Relaxed surfaces of La3Cu2 (C2/m)

Miller indices refer to the conventional cell with roughly a = 14.3 Å, b = 3.9 Å, c = 10.2 Å, beta = 105.7°. A slab's termination, or an adsorbate's site, needn't be the most stable one. Unless it was free, the lattice is the bulk crystal's, which may come from another functional.

A (001) slab (8 Cu and 12 La atoms, net moment 0.3 μB), relaxed in r2SCAN:
20
Lattice="3.9133 0 0 -1.9567 7.2779 0 0 0 32.7405" pbc="T T F"
La 1.956 6.647 7.943
La 1.956 2.665 8.38
Cu 0 4.751 9.166
Cu 0 7.209 10.162
La 1.958 5.238 11.455
La -0.002 1.942 11.559
Cu 1.956 0.03 12.837
Cu 1.956 2.477 13.918
La 0 4.645 14.669
La -0.001 0.576 15.2
La 1.958 3.009 17.541
La 0 6.218 18.072
Cu 0.001 1.109 18.823
Cu 0.001 3.555 19.903
La 1.958 1.643 21.182
La 1.955 5.625 21.285
Cu 0 3.655 22.579
Cu 0 6.112 23.574
La 0.001 0.921 24.36
La 1.958 4.216 24.798

A (10-1) slab (12 Cu and 18 La atoms, net moment 0.2 μB), relaxed in r2SCAN:
30
Lattice="3.9133 0 0 0 14.5715 0 0 0 30.082" pbc="T T F"
La 0 11.93 8.112
La 0 1.444 8.978
Cu 1.957 13.717 9.35
La 0 5.373 9.539
Cu 1.957 11.202 10.156
Cu 1.957 3.398 10.308
La 0 9.024 10.797
Cu 1.957 0.955 11.183
La 0 13.023 11.595
La 0 2.987 12.56
La 1.957 6.303 12.704
La 1.957 10.589 13.719
Cu 0 8.219 14.073
La 1.957 0.149 14.292
Cu 0 5.72 14.966
Cu 0 12.572 15.116
La 1.957 3.571 15.79
Cu 0 10.073 16.009
La 1.957 7.703 16.363
La 1.957 11.988 17.378
La 0 0.733 17.522
La 0 5.268 18.487
Cu 1.957 2.765 18.899
La 0 9.267 19.285
Cu 1.957 0.322 19.774
Cu 1.957 7.09 19.926
La 0 12.918 20.543
Cu 1.957 4.575 20.732
La 0 2.276 21.104
La 0 6.362 21.97

A (20-3) slab (16 Cu and 24 La atoms, net moment 1 μB), relaxed in r2SCAN:
40
Lattice="3.9133 0 0 1.9567 20.5771 0 0 0 31.9152" pbc="T T F"
La 3.914 12.002 8.194
Cu 1.957 13.41 9.835
Cu 1.957 10.744 9.986
La 3.913 15.739 10.01
La 3.914 8.526 10.128
La 1.957 5.341 11.45
La 3.914 19.48 11.457
Cu 1.957 17.363 11.724
La 3.913 12.203 11.824
Cu 1.957 14.771 12.024
Cu 3.914 6.985 13.029
La 1.957 9.349 13.304
Cu 3.913 4.396 13.452
La 1.957 2.135 13.578
La 3.913 16.472 13.823
La 1.956 13.335 14.811
La 1.957 19.619 14.758
Cu 3.914 11.041 15.083
La 1.957 5.991 15.195
Cu 3.914 8.395 15.414
Cu 1.956 0.678 16.501
La 3.913 3.082 16.72
Cu 3.913 18.609 16.832
La 1.957 16.314 17.104
La 1.957 10.03 17.157
La 3.914 13.178 18.092
La 3.913 6.938 18.338
Cu 1.957 4.677 18.464
La 1.956 20.301 18.612
Cu 1.956 2.087 18.887
Cu 1.957 14.879 19.891
La 3.913 17.447 20.092
Cu 1.957 12.287 20.191
La 3.913 3.732 20.465
La 3.913 10.17 20.459
La 1.956 0.546 21.788
La 3.913 13.911 21.905
Cu 1.956 18.905 21.929
Cu 1.956 16.24 22.08
La 3.913 17.648 23.722
